Relaxed point defects in InGaP2 (R3m)

Each is one defect in a periodic cell, named by the atoms that it adds and removes. Nearby atoms may have rearranged, and its site needn't be the most stable one. Unless it was free, the lattice is the bulk crystal's, which may come from another functional.

One P vacancy (Ga12In12P23, charge +3), relaxed in r2SCAN:
47
Lattice="-8.0277 2.3174 -6.5869 -2.0069 -8.1109 -6.5869 -10.0346 1.1587 6.5869" pbc="T T T"
P -10.013 -5.783 -10.533
Ga -10.073 -3.455 -9.857
P -14.103 -3.415 -7.556
P -3.968 -6.904 -7.546
P -10.047 -3.45 -7.516
P -6.036 -3.486 -7.519
P -7.962 0.015 -7.549
In -8.055 -4.651 -6.627
In -12.072 -4.616 -6.641
In -10.012 -1.136 -6.585
In -4.051 -4.616 -6.534
In -6.02 -1.201 -6.536
In -13.992 -1.127 -6.532
In -15.738 -4.833 -6.403
In -8.32 2.148 -6.4
P -12.069 -4.616 -4.055
P -8.03 -4.636 -4.047
P -4.035 -4.633 -4.005
P -18.069 -1.169 -3.95
P -14.04 -1.154 -4.006
P -6.033 -1.18 -4.008
P -10.029 -1.146 -4.033
P -12.025 2.314 -4.032
P -16.07 -4.634 -3.949
Ga -10.047 -5.799 -3.83
Ga -14.029 -5.834 -3.31
Ga -6.028 -5.822 -3.331
Ga -16.027 -2.299 -3.276
Ga -12.012 -2.294 -3.327
Ga -8.058 -2.31 -3.327
Ga -4.031 -2.325 -3.28
Ga -10.046 1.15 -3.28
Ga -6.02 1.109 -3.27
Ga -14.012 1.172 -3.328
P -8.003 -2.396 -0.966
P -12.077 -2.347 -0.969
P -14.09 1.144 -0.97
P -3.985 -2.302 -0.938
P -6.002 1.134 -0.93
P -10.032 1.159 -0.94
In -8.024 -0.035 -0.057
In -12.041 0 -0.012
In -3.984 0.006 0.004
In -10.048 -3.107 0.182
P -12.067 -0.014 2.546
P -8.023 -0.031 2.529
Ga -10.06 -1.117 3.275

One P vacancy (Ga12In12P23, charge -3), loosely relaxed in r2SCAN:
47
Lattice="-8.0277 2.3174 -6.5869 -2.0069 -8.1109 -6.5869 -10.0346 1.1587 6.5869" pbc="T T T"
In -10.033 -5.792 -11.518
Ga -9.992 -3.477 -10.143
P -10.027 -3.491 -7.691
P -14.04 -3.493 -7.554
P -6.01 -3.47 -7.543
P -3.722 -7.16 -7.351
P -8.063 0.358 -7.356
In -8.055 -4.65 -6.651
In -9.95 -1.16 -6.697
In -6.145 -1.11 -6.651
In -4.035 -4.763 -6.649
In -12 -4.66 -6.641
In -16.108 -4.585 -6.595
P -8.037 -4.639 -4.051
P -4.033 -4.604 -4.079
P -10.101 -1.255 -4.103
P -14.041 -1.155 -4.054
P -6.004 -1.189 -4.082
P -12.166 2.313 -4.101
P -15.912 -4.651 -4.018
P -12.02 -4.704 -4.04
P -18 -1.03 -4.019
Ga -10.061 1.15 -3.606
Ga -6 1.193 -3.558
Ga -6.011 -5.8 -3.341
Ga -12.046 -2.385 -3.32
Ga -16.053 -2.319 -3.315
Ga -8.03 -2.302 -3.347
Ga -4.056 -2.34 -3.346
Ga -14.115 1.188 -3.318
Ga -13.972 -5.842 -3.162
Ga -10.017 -5.787 -3.155
P -10.022 1.168 -1.123
P -6.029 1.174 -1.107
P -12.045 -2.345 -0.951
P -8.041 -2.301 -0.972
P -3.999 -2.306 -0.975
P -14.076 1.171 -0.949
P -10.252 -5.921 -0.767
In -12.017 0.016 -0.069
In -8.03 0.049 -0.058
In -3.974 0.077 -0.107
In -10.019 -3.547 -0.01
In -6.013 -3.469 -0.043
P -12.047 -0.002 2.536
P -8.082 0.051 2.543
Ga -10.041 -1.071 3.421

One P vacancy (Ga12In12P23, charge +1), loosely relaxed in r2SCAN:
47
Lattice="-8.0277 2.3174 -6.5869 -2.0069 -8.1109 -6.5869 -10.0346 1.1587 6.5869" pbc="T T T"
P -10 -5.771 -10.609
Ga -10.058 -3.474 -9.846
P -3.852 -6.956 -7.533
P -6.067 -3.505 -7.501
P -14.206 -3.449 -7.505
P -10.086 -3.405 -7.489
P -7.947 0.146 -7.529
In -8.113 -4.685 -6.627
In -12.136 -4.606 -6.617
In -4.03 -4.627 -6.594
In -16.344 -4.499 -6.567
In -6.024 -1.18 -6.59
In -9.967 -1.059 -6.565
In -14.012 -1.137 -6.542
P -16.094 -4.637 -3.994
P -12.071 -4.607 -4.031
P -8.039 -4.643 -4.036
P -4.038 -4.638 -4.021
P -18.08 -1.194 -3.997
P -14.053 -1.161 -3.978
P -6.038 -1.173 -4.019
P -10.024 -1.141 -4.015
P -12.025 2.315 -4.011
Ga -10.057 -5.804 -3.72
Ga -14.051 -5.817 -3.309
Ga -6.025 -5.805 -3.287
Ga -16.075 -2.329 -3.264
Ga -12.024 -2.288 -3.261
Ga -8.039 -2.317 -3.287
Ga -4.03 -2.324 -3.297
Ga -6.035 1.142 -3.256
Ga -14.021 1.159 -3.259
Ga -10.006 1.176 -3.313
P -8.086 -2.474 -0.919
P -11.985 -2.373 -0.911
P -3.991 -2.301 -0.936
P -5.989 1.076 -0.901
P -14.069 1.227 -0.909
P -9.999 1.181 -0.95
In -11.673 -6.734 -0.02
In -10.061 -3.82 0.013
In -8.055 -0.101 -0.032
In -12.019 0.01 -0.008
In -3.897 0.012 0.025
P -12.055 -0.011 2.545
P -8.023 -0.037 2.555
Ga -10.055 -1.155 3.281

One P vacancy (Ga12In12P23, charge -1), relaxed in r2SCAN:
47
Lattice="-8.0277 2.3174 -6.5869 -2.0069 -8.1109 -6.5869 -10.0346 1.1587 6.5869" pbc="T T T"
P -10.028 -5.747 -10.579
Ga -10.017 -3.452 -9.794
P -4.009 -6.894 -7.571
P -6.11 -3.485 -7.551
P -14.081 -3.558 -7.499
P -7.943 0.343 -7.461
P -10.047 -3.359 -7.432
In -16.485 -4.455 -7.13
In -8.101 -4.723 -6.606
In -14.061 -1.221 -6.603
In -6.068 -1.143 -6.625
In -9.931 -0.985 -6.55
In -12.015 -4.627 -6.457
P -16.144 -4.602 -4.267
P -7.964 -4.687 -4.043
P -3.982 -4.628 -4.036
P -14.034 -1.239 -4.039
P -10.01 -1.15 -3.993
P -6.041 -1.191 -4.031
P -12.025 2.29 -4.021
P -11.9 -4.718 -3.87
P -18.087 -1.107 -3.945
Ga -14.079 -5.733 -3.365
Ga -5.943 -5.805 -3.277
Ga -16.098 -2.358 -3.338
Ga -12.014 -2.355 -3.261
Ga -8.03 -2.384 -3.271
Ga -4.007 -2.307 -3.303
Ga -14.021 1.055 -3.296
Ga -10.009 1.176 -3.278
Ga -6.011 1.162 -3.348
Ga -9.765 -6.011 -3.097
P -6.032 1.057 -0.969
P -8.191 -2.581 -0.906
P -12.048 -2.264 -0.908
P -4.017 -2.322 -0.934
P -14.057 1.162 -0.95
P -9.98 1.191 -0.912
In -8.066 -0.192 -0.058
In -11.765 -6.426 0.024
In -14.104 -3.407 -0.026
In -3.971 0.008 0.012
In -12.027 0.063 0.015
In -10.307 -3.846 0.077
P -7.977 -0.104 2.507
P -12.04 0.03 2.566
Ga -10.012 -1.102 3.351

One P vacancy (Ga12In12P23, charge -2, atomic moments summing to 0.6 μB), relaxed in r2SCAN:
47
Lattice="-8.0277 2.3174 -6.5869 -2.0069 -8.1109 -6.5869 -10.0346 1.1587 6.5869" pbc="T T T"
P -10.001 -5.754 -10.567
Ga -10.009 -3.447 -9.813
P -6.097 -3.498 -7.558
P -3.889 -6.953 -7.514
P -14.182 -3.565 -7.523
P -10.074 -3.374 -7.452
P -7.949 0.291 -7.462
In -16.587 -4.522 -7.013
In -8.107 -4.71 -6.617
In -14.091 -1.227 -6.623
In -9.941 -1.011 -6.565
In -12.096 -4.6 -6.501
P -16.086 -4.638 -4.173
P -7.987 -4.665 -4.069
P -14.048 -1.215 -4.06
P -3.991 -4.633 -4.036
P -6.03 -1.174 -4.034
P -18.079 -1.116 -3.993
P -10.015 -1.143 -4.007
P -12.02 2.293 -4.023
P -11.954 -4.675 -3.934
Ga -5.986 -5.791 -3.295
Ga -14.058 -5.731 -3.304
Ga -16.093 -2.36 -3.34
Ga -8.022 -2.372 -3.295
Ga -12.038 -2.338 -3.281
Ga -4.001 -2.308 -3.309
Ga -14.042 1.082 -3.307
Ga -9.999 1.18 -3.275
Ga -5.984 1.167 -3.303
Ga -9.842 -5.901 -3.005
P -14.042 1.144 -0.958
P -8.192 -2.536 -0.931
P -4.029 -2.33 -0.939
P -12.068 -2.248 -0.926
P -6.002 1.052 -0.934
P -9.977 1.193 -0.912
In -11.573 -6.485 0.04
In -10.307 -3.848 -0.023
In -14.093 -3.446 -0.034
In -8.055 -0.174 -0.023
In -16.085 0 -0.044
In -3.92 0.005 0.009
In -12.023 0.06 0.018
P -7.995 -0.052 2.527
P -12.03 0.026 2.574
Ga -10 -1.127 3.344

One Ga vacancy (Ga11In12P24, charge -3), relaxed in r2SCAN:
47
Lattice="-8.0277 2.3174 -6.5869 -2.0069 -8.1109 -6.5869 -10.0346 1.1587 6.5869" pbc="T T T"
P -10.074 -5.818 -10.611
Ga -10.01 -3.505 -9.857
P -14.054 -3.492 -7.552
P -4.004 -6.97 -7.528
P -10.039 -3.512 -7.496
P -6.008 -3.472 -7.541
P -8.034 0.013 -7.527
In -16.167 -4.555 -6.614
In -14.073 -1.177 -6.589
In -10.024 -1.176 -6.569
In -12.088 -4.632 -6.478
In -8 -4.624 -6.489
P -11.994 -4.714 -3.975
P -16.08 -4.632 -4.026
P -8.04 -4.648 -3.992
P -3.963 -4.638 -4.023
P -18.066 -1.188 -4.025
P -14.027 -1.153 -4.029
P -10.035 -1.199 -4.008
P -5.993 -1.12 -4.023
P -12.073 2.326 -4.011
Ga -14.02 -5.726 -3.333
Ga -6.042 -5.716 -3.337
Ga -12.075 -2.43 -3.334
Ga -7.963 -2.384 -3.335
Ga -16.036 -2.313 -3.316
Ga -3.982 -2.304 -3.308
Ga -10.078 1.129 -3.284
Ga -14.16 1.176 -3.335
Ga -6.033 1.189 -3.271
P -10.038 -5.799 -1.194
P -8.04 -2.32 -0.963
P -14.038 1.19 -0.951
P -12.003 -2.33 -0.95
P -4.01 -2.321 -0.938
P -10.022 1.162 -0.922
P -6.051 1.166 -0.911
In -11.929 -6.89 -0.025
In -10.017 -3.619 -0.025
In -14.025 -3.48 -0.008
In -16.044 0.017 -0.007
In -12.047 -0.007 -0.002
In -4.021 0.011 0.016
In -8.046 -0.047 0.108
P -12.017 0.009 2.569
P -8.067 0.075 2.612
Ga -9.957 -1.173 3.256

One In vacancy (Ga12In11P24, charge -3), loosely relaxed in r2SCAN:
47
Lattice="-8.0277 2.3174 -6.5869 -2.0069 -8.1109 -6.5869 -10.0346 1.1587 6.5869" pbc="T T T"
P -10.031 -5.791 -10.774
Ga -10.026 -3.582 -9.887
P -3.66 -7.199 -7.452
P -14.064 -3.502 -7.526
P -5.982 -3.455 -7.505
P -10.023 -3.422 -7.51
P -8.064 0.427 -7.455
In -4.008 -4.831 -6.673
In -6.188 -1.056 -6.674
In -16.187 -4.572 -6.626
In -12.026 -4.619 -6.56
In -8.017 -4.629 -6.604
In -9.907 -1.046 -6.648
P -3.996 -4.661 -4.064
P -6.036 -1.128 -4.064
P -12.039 -4.654 -4.007
P -16.069 -4.644 -4.031
P -8.015 -4.63 -4.031
P -18.075 -1.169 -4.032
P -14.046 -1.162 -4.027
P -10.03 -1.128 -4.041
P -12.009 2.302 -4.043
Ga -5.997 -5.8 -3.312
Ga -16.082 -2.334 -3.28
Ga -12.016 -2.326 -3.296
Ga -8.018 -2.296 -3.308
Ga -4.042 -2.331 -3.327
Ga -14.037 1.177 -3.294
Ga -9.924 1.219 -3.293
Ga -6.108 1.221 -3.299
Ga -14.07 -5.806 -3.17
Ga -10.006 -5.781 -3.166
P -4.013 -2.319 -0.954
P -10.305 -5.952 -0.863
P -12.041 -2.341 -0.935
P -8.056 -2.32 -0.936
P -5.964 1.141 -0.922
P -14.068 1.169 -0.933
P -10.036 1.156 -0.911
In -3.85 0.051 -0.062
In -10.046 -3.625 -0.04
In -6.024 -3.48 -0.015
In -12.072 -0.019 0.011
In -8.003 0.005 0.027
P -12.058 -0.01 2.562
P -8.036 0.005 2.58
Ga -10.055 -1.173 3.412

One In vacancy (Ga12In11P24, charge -2, atomic moments summing to 0.6 μB), loosely relaxed in r2SCAN:
47
Lattice="-8.0277 2.3174 -6.5869 -2.0069 -8.1109 -6.5869 -10.0346 1.1587 6.5869" pbc="T T T"
P -10.014 -5.78 -10.755
Ga -10.036 -3.574 -9.87
P -3.598 -7.163 -7.461
P -14.106 -3.485 -7.524
P -6.01 -3.471 -7.496
P -10.03 -3.383 -7.497
P -7.999 0.464 -7.466
In -4.023 -4.81 -6.66
In -6.176 -1.082 -6.66
In -8.054 -4.651 -6.604
In -16.181 -4.647 -6.583
In -12.047 -4.602 -6.583
In -14.038 -1.154 -6.582
In -9.885 -1.007 -6.631
P -4.009 -4.659 -4.051
P -6.041 -1.142 -4.052
P -16.073 -4.652 -4.01
P -12.064 -4.64 -4.033
P -8.045 -4.648 -4.02
P -18.084 -1.167 -4.012
P -14.049 -1.162 -4.016
P -10.021 -1.119 -4.038
P -11.997 2.303 -4.039
Ga -10.068 -5.815 -3.271
Ga -6.013 -5.805 -3.313
Ga -16.088 -2.338 -3.275
Ga -12.016 -2.317 -3.304
Ga -8.03 -2.312 -3.309
Ga -4.039 -2.329 -3.329
Ga -14.031 1.176 -3.304
Ga -9.919 1.221 -3.297
Ga -6.108 1.206 -3.285
Ga -14.063 -5.807 -3.179
P -3.991 -2.305 -0.952
P -10.26 -5.929 -0.916
P -8.064 -2.366 -0.935
P -12.064 -2.322 -0.943
P -14.062 1.138 -0.943
P -5.936 1.116 -0.914
P -10.013 1.17 -0.918
In -10.108 -3.585 0.004
In -12.044 -0.004 0.013
In -7.999 -0.023 0.001
In -3.809 0.052 -0.045
P -12.055 -0.007 2.559
P -8.039 -0.021 2.551
Ga -10.052 -1.165 3.402

One interstitial P atom (Ga12In12P25, charge +1), loosely relaxed in r2SCAN:
49
Lattice="-8.0277 2.3174 -6.5869 -2.0069 -8.1109 -6.5869 -10.0346 1.1587 6.5869" pbc="T T T"
P -10.002 -5.72 -10.545
Ga -10.051 -3.349 -9.826
P -6.011 -3.44 -7.553
P -3.952 -6.911 -7.484
P -14.029 -3.511 -7.524
P -10.021 -3.4 -7.475
P -8.023 0.074 -7.498
In -8.016 -4.592 -6.575
In -4.041 -4.611 -6.586
In -20.012 -4.583 -6.512
In -16.04 -4.626 -6.543
In -12.001 -4.592 -6.528
In -9.971 -1.137 -6.414
P -4.237 -4.938 -4.069
P -14.036 -1.169 -4.061
P -6.259 -1.099 -4.064
P -16.038 -4.619 -3.996
P -8.047 -4.628 -4.01
P -11.967 -4.515 -3.976
P -18.046 -1.075 -3.998
P -12.024 2.193 -4.006
P -10.067 -1.105 -3.903
Ga -4.699 -2.707 -3.599
Ga -6.176 -5.991 -3.277
Ga -10.013 -5.752 -3.253
Ga -16.067 -2.29 -3.327
Ga -13.984 1.091 -3.259
Ga -13.96 -5.567 -3.216
Ga -8.143 -2.333 -3.246
Ga -12.053 -2.241 -3.207
Ga -9.964 1.213 -3.214
Ga -5.992 1.213 -3.246
P -2.607 -2.423 -2.86
P -3.834 -2.215 -0.985
P -9.994 -5.752 -0.901
P -7.989 -2.286 -0.911
P -14.024 1.159 -0.892
P -9.985 1.201 -0.862
P -5.984 1.194 -0.911
P -12.037 -2.273 -0.84
In -5.976 -3.49 -0.079
In -10.002 -3.443 0.045
In -16.081 0.03 -0.032
In -7.975 0.026 0.043
In -3.97 0.086 0.038
In -12.011 0.048 0.084
P -7.841 0.05 2.588
P -11.626 0.311 2.622
Ga -9.762 -1.076 3.325

One interstitial P atom (Ga12In12P25, charge +3), loosely relaxed in r2SCAN:
49
Lattice="-8.0277 2.3174 -6.5869 -2.0069 -8.1109 -6.5869 -10.0346 1.1587 6.5869" pbc="T T T"
P -10.008 -5.777 -10.588
Ga -10.004 -3.493 -9.819
P -4.011 -7.189 -7.583
P -8.229 0.117 -7.583
P -14.037 -3.611 -7.494
P -9.906 -3.428 -7.478
P -5.833 -3.366 -7.546
In -10.179 -1.125 -6.564
In -16.053 -4.686 -6.483
In -19.984 -4.588 -6.518
In -11.929 -4.555 -6.521
In -4.073 -5.086 -6.415
In -7.957 -4.596 -6.436
In -6.437 -0.981 -6.411
P -14.065 -1.168 -4.124
P -16.045 -4.642 -3.962
P -12.014 -4.628 -3.981
P -18.069 -1.145 -3.962
P -10.071 -1.143 -4.019
P -12.044 2.277 -4.02
P -4.016 -4.705 -3.933
P -7.992 -4.617 -3.928
P -6.086 -1.121 -3.929
Ga -16.019 -2.292 -3.369
Ga -12.09 -2.291 -3.364
Ga -4.039 -2.329 -3.425
Ga -14.047 1.102 -3.361
Ga -10.016 1.169 -3.351
Ga -14.017 -5.785 -3.332
Ga -10.011 -5.781 -3.275
Ga -6.031 -5.864 -3.246
Ga -8.095 -2.294 -3.246
Ga -6.018 1.198 -3.231
P -4.141 -2.393 -1.037
P -12.24 -2.219 -0.958
P -14.056 0.934 -0.957
P -9.81 1.284 -1.011
P -9.983 -5.766 -0.919
P -8.135 -2.247 -0.907
P -5.913 1.243 -0.891
In -6.16 -3.561 -0.091
P -14.065 -1.172 -0.143
In -4.055 -0.145 0.023
In -10.078 -3.45 0.104
In -7.898 0.051 0.066
In -11.663 0.216 0.09
P -12.026 0.009 2.554
P -8.005 0.019 2.606
Ga -10.012 -1.133 3.254

One interstitial P atom (Ga12In12P25, charge -1), loosely relaxed in r2SCAN:
49
Lattice="-8.0277 2.3174 -6.5869 -2.0069 -8.1109 -6.5869 -10.0346 1.1587 6.5869" pbc="T T T"
P -10.028 -5.847 -10.543
Ga -10.058 -3.516 -9.818
P -5.996 -3.524 -7.601
P -3.998 -6.966 -7.492
P -14.053 -3.513 -7.501
P -10.031 -3.511 -7.455
P -8.036 -0.042 -7.479
In -16.061 -4.719 -6.57
In -12.047 -4.657 -6.527
In -4.043 -4.646 -6.518
In -10.044 -1.202 -6.503
In -8.051 2.262 -6.503
In -7.988 -4.552 -6.42
P -6.569 -2.48 -4.346
P -5.272 -0.725 -4.183
P -14.055 -1.147 -4.063
P -12.052 -4.662 -3.977
P -15.97 -4.603 -4.024
P -3.984 -4.602 -3.959
P -18.082 -1.245 -3.961
P -10.197 -1.182 -3.957
P -11.977 2.349 -4.031
P -8.215 -4.859 -3.894
Ga -14.01 -5.806 -3.26
Ga -6.044 -5.738 -3.262
Ga -15.996 -2.328 -3.338
Ga -12.146 -2.341 -3.253
Ga -10.032 1.143 -3.25
Ga -13.94 1.169 -3.331
Ga -10.147 -5.978 -3.229
Ga -3.747 -2.261 -3.242
Ga -5.933 1.284 -3.185
Ga -8.436 -2.534 -3.139
P -13.998 1.114 -1.004
P -10.063 -5.868 -0.872
P -12.065 -2.357 -0.897
P -3.998 -2.33 -0.913
P -10.039 1.141 -0.902
P -8.109 -2.352 -0.845
P -6.022 1.214 -0.844
In -16.04 -0.048 -0.071
In -6.035 -3.5 -0.044
In -12.035 -0.038 0.048
In -8.03 -0.009 0.033
In -4.014 -0.006 0.007
In -10.09 -3.545 0.09
P -7.993 -0.117 2.589
P -11.806 -0.017 2.588
Ga -9.934 -1.264 3.336

One interstitial P atom (Ga12In12P25, charge -3), loosely relaxed in r2SCAN:
49
Lattice="-8.0277 2.3174 -6.5869 -2.0069 -8.1109 -6.5869 -10.0346 1.1587 6.5869" pbc="T T T"
P -10.066 -5.727 -10.645
Ga -10.104 -3.075 -10.495
P -10.064 -3.445 -7.82
P -8.01 0.007 -7.557
P -4.04 -6.875 -7.492
P -5.928 -3.588 -7.451
P -14.213 -3.541 -7.465
In -12.035 -4.61 -6.754
In -10.072 -1.194 -6.77
In -8.123 -4.561 -6.669
In -6.061 -1.252 -6.584
In -16.184 -4.702 -6.51
In -3.841 -4.609 -6.261
P -10.067 -1.115 -4.178
P -12.088 -4.596 -4.147
P -8.212 -4.584 -4.077
P -16.124 -4.676 -3.978
P -14.032 -1.216 -4.024
P -6.181 -1.149 -4.03
P -17.796 -1.02 -3.977
P -12.073 2.245 -4.03
P -4.566 -4.867 -3.805
Ga -11.968 -2.313 -3.424
Ga -9.965 1.172 -3.408
Ga -14.04 -5.698 -3.26
Ga -10.131 -5.725 -3.334
Ga -8.154 -2.275 -3.333
Ga -13.982 1.072 -3.292
Ga -6.13 1.17 -3.308
Ga -6.442 -5.942 -3.22
Ga -4.513 -2.586 -3.189
Ga -15.981 -2.33 -3.22
P -12.025 -2.352 -1.101
P -10.024 1.154 -1.069
P -10.096 -5.788 -0.961
P -8.111 -2.326 -0.971
P -6.069 1.178 -0.956
P -4.137 -2.305 -0.896
P -14.078 1.104 -0.92
In -12.011 -0.057 -0.101
In -6.129 -3.508 0.021
In -8.059 -0.003 -0.021
In -4.051 0.045 -0.005
In -0.058 -0.014 0.01
In -10.12 -3.485 0.086
P -12.603 -1.505 2.262
P -11.397 0.311 2.393
P -7.785 0.098 2.517
Ga -9.654 -1.062 3.299

One interstitial P atom (Ga12In12P25, charge +2, atomic moments summing to 0.5 μB), loosely relaxed in r2SCAN:
49
Lattice="-8.0277 2.3174 -6.5869 -2.0069 -8.1109 -6.5869 -10.0346 1.1587 6.5869" pbc="T T T"
P -10.003 -5.777 -10.587
Ga -10.014 -3.486 -9.814
P -4.018 -7.162 -7.569
P -8.21 0.097 -7.569
P -14.042 -3.585 -7.49
P -9.938 -3.426 -7.472
P -5.887 -3.399 -7.547
In -10.167 -1.121 -6.56
In -16.056 -4.699 -6.508
In -20 -4.596 -6.524
In -11.951 -4.551 -6.519
In -7.971 -4.599 -6.46
In -4.057 -5.033 -6.438
In -6.384 -0.995 -6.436
P -14.065 -1.167 -4.086
P -16.05 -4.649 -3.977
P -12.019 -4.625 -3.98
P -18.073 -1.153 -3.976
P -10.064 -1.14 -4.014
P -12.036 2.282 -4.013
P -4.018 -4.705 -3.945
P -8.007 -4.624 -3.939
P -6.085 -1.125 -3.942
Ga -4.034 -2.327 -3.436
Ga -14.023 -5.791 -3.32
Ga -10.019 -5.785 -3.259
Ga -16.038 -2.309 -3.349
Ga -12.073 -2.292 -3.336
Ga -14.041 1.119 -3.334
Ga -10.007 1.171 -3.327
Ga -6.032 -5.85 -3.246
Ga -8.082 -2.299 -3.247
Ga -6.014 1.184 -3.225
P -4.128 -2.385 -1.033
P -12.176 -2.23 -0.954
P -14.038 0.997 -0.953
P -9.815 1.282 -0.985
P -9.999 -5.773 -0.906
P -8.117 -2.259 -0.903
P -5.926 1.22 -0.883
P -14.075 -1.176 -0.274
In -6.135 -3.544 -0.06
In -4.046 -0.135 0.027
In -10.089 -3.444 0.08
In -7.905 0.034 0.068
In -11.696 0.197 0.071
P -12.015 0.011 2.559
P -8.007 0.014 2.608
Ga -10.015 -1.143 3.267

One interstitial P atom (Ga12In12P25, charge -2, atomic moments summing to 0.5 μB), loosely relaxed in r2SCAN:
49
Lattice="-8.0277 2.3174 -6.5869 -2.0069 -8.1109 -6.5869 -10.0346 1.1587 6.5869" pbc="T T T"
P -10.045 -5.657 -10.669
Ga -10.128 -3.117 -10.047
P -10.078 -3.41 -7.647
P -8.021 0.036 -7.577
P -4.043 -6.844 -7.505
P -14.179 -3.527 -7.509
P -6.017 -3.509 -7.511
In -12.072 -4.619 -6.692
In -10.068 -1.118 -6.693
In -2.055 -8.082 -6.612
In -8.103 -4.59 -6.636
In -14.146 -1.196 -6.559
In -6.067 -1.192 -6.582
In -16.151 -4.692 -6.541
In -3.979 -4.503 -6.377
P -12.076 -4.627 -4.115
P -8.179 -4.604 -4.068
P -10.076 -1.103 -4.127
P -12.076 2.209 -4.056
P -16.106 -4.689 -4.004
P -14.048 -1.245 -4.026
P -17.903 -1.1 -4.011
P -6.187 -1.148 -4.032
P -4.477 -4.92 -3.905
Ga -11.986 -2.34 -3.389
Ga -9.948 1.216 -3.42
Ga -6.377 -5.987 -3.268
Ga -10.107 -5.763 -3.338
Ga -14.035 -5.726 -3.271
Ga -16.022 -2.351 -3.284
Ga -8.155 -2.281 -3.34
Ga -13.992 1.042 -3.306
Ga -6.116 1.19 -3.326
Ga -4.519 -2.613 -3.2
P -9.977 1.192 -1.083
P -10.069 -5.78 -0.971
P -12.029 -2.338 -1.05
P -8.078 -2.31 -0.978
P -6.056 1.187 -0.972
P -4.139 -2.316 -0.912
P -14.062 1.109 -0.936
In -11.962 0.003 -0.138
In -10.064 -3.466 0.031
In -8.037 0.005 -0.021
In -4.043 0.038 -0.033
P -12.617 -1.578 2.268
P -11.444 0.259 2.359
P -7.806 0.051 2.519
Ga -9.707 -1.109 3.26

One interstitial Ga atom (Ga13In12P24, charge +3), relaxed in r2SCAN:
49
Lattice="-8.0277 2.3174 -6.5869 -2.0069 -8.1109 -6.5869 -10.0346 1.1587 6.5869" pbc="T T T"
P -10.039 -5.821 -10.589
Ga -10.019 -3.502 -9.901
P -4.018 -7.018 -7.562
P -10.027 -3.564 -7.561
P -6.035 -3.514 -7.56
P -8.061 -0.015 -7.562
P -14.003 -3.48 -7.541
In -12.043 -4.684 -6.592
In -8.025 -4.664 -6.563
In -16.013 -4.623 -6.593
In -4.028 -4.598 -6.558
In -5.972 -1.234 -6.557
In -19.926 -4.583 -6.504
In -10.042 -1.357 -6.487
In -14.114 -1.225 -6.517
P -16.076 -4.637 -4.053
P -12.007 -4.644 -4.053
P -18.05 -1.223 -4.052
P -8.027 -4.665 -4.032
P -4.022 -4.715 -4.038
P -14.033 -1.173 -3.999
P -10.035 -1.192 -3.981
P -6.07 -1.16 -4.037
P -12.041 2.285 -3.981
Ga -14.042 -5.695 -3.401
Ga -4.126 -2.409 -3.4
Ga -10.025 -5.815 -3.32
Ga -6.045 -5.819 -3.297
Ga -8.031 -2.369 -3.299
Ga -16.036 -2.336 -3.323
Ga -12.041 -2.349 -3.301
Ga -14.053 1.139 -3.302
Ga -10.032 1.128 -3.306
Ga -6.011 1.151 -3.312
Ga -2.026 -1.197 -1.648
P -9.974 -5.789 -0.978
P -7.984 -2.319 -0.955
P -3.986 -2.333 -0.976
P -10.044 1.126 -0.953
P -6.069 1.163 -0.972
P -12.025 -2.405 -0.944
P -14.093 1.173 -0.945
In -12.08 -0.049 -0.164
In -9.978 -3.49 -0.006
In -8.05 -0.021 -0.005
In -4.165 0.046 0.1
P -12.043 -0.033 2.538
P -7.999 -0.007 2.535
Ga -9.924 -1.249 3.183

One interstitial Ga atom (Ga13In12P24, charge +1), loosely relaxed in r2SCAN:
49
Lattice="-8.0277 2.3174 -6.5869 -2.0069 -8.1109 -6.5869 -10.0346 1.1587 6.5869" pbc="T T T"
P -10.045 -5.803 -10.666
Ga -10.011 -3.492 -9.922
P -4.018 -6.963 -7.57
P -10.034 -3.491 -7.568
P -14.048 -3.431 -7.554
P -8.038 -0.003 -7.569
P -6.035 -3.488 -7.495
In -10.058 -1.17 -6.669
In -16.062 -4.601 -6.59
In -12.045 -4.633 -6.619
In -8.052 -4.649 -6.59
In -14.054 -1.159 -6.274
P -8.061 -4.66 -4.053
P -3.986 -4.651 -4.074
P -12.045 -4.614 -4.059
P -10.135 -1.13 -4.105
P -6.015 -1.135 -4.073
P -12.066 2.213 -4.104
P -16.053 -4.625 -4.045
P -18.047 -1.168 -4.042
P -14.081 -1.179 -3.814
Ga -3.821 -2.214 -3.457
Ga -6.019 -5.959 -3.395
Ga -8.17 -2.242 -3.403
Ga -10.063 -5.809 -3.327
Ga -14.03 -5.742 -3.327
Ga -12.035 -2.348 -3.264
Ga -14.072 1.177 -3.264
Ga -10.018 1.167 -3.346
Ga -6.021 1.177 -3.335
Ga -16.109 -2.353 -3.24
Ga -5.981 -3.451 -2.462
P -10.046 -5.802 -0.974
P -7.991 -2.34 -0.971
P -4.065 -2.346 -1.021
P -10.017 1.168 -1.008
P -6.031 1.165 -0.981
P -12.003 -2.328 -0.928
P -14.037 1.196 -0.927
In -12.015 0.013 -0.07
In -4.032 -0.013 -0.081
In -14.038 -3.491 -0.043
In -10.01 -3.502 -0.003
In -16.062 0.012 -0.044
In -8.026 -0.004 -0.033
P -8.012 -0.014 2.527
P -11.899 0.078 2.477
Ga -9.979 -1.172 3.26
In -10.043 1.151 6.549
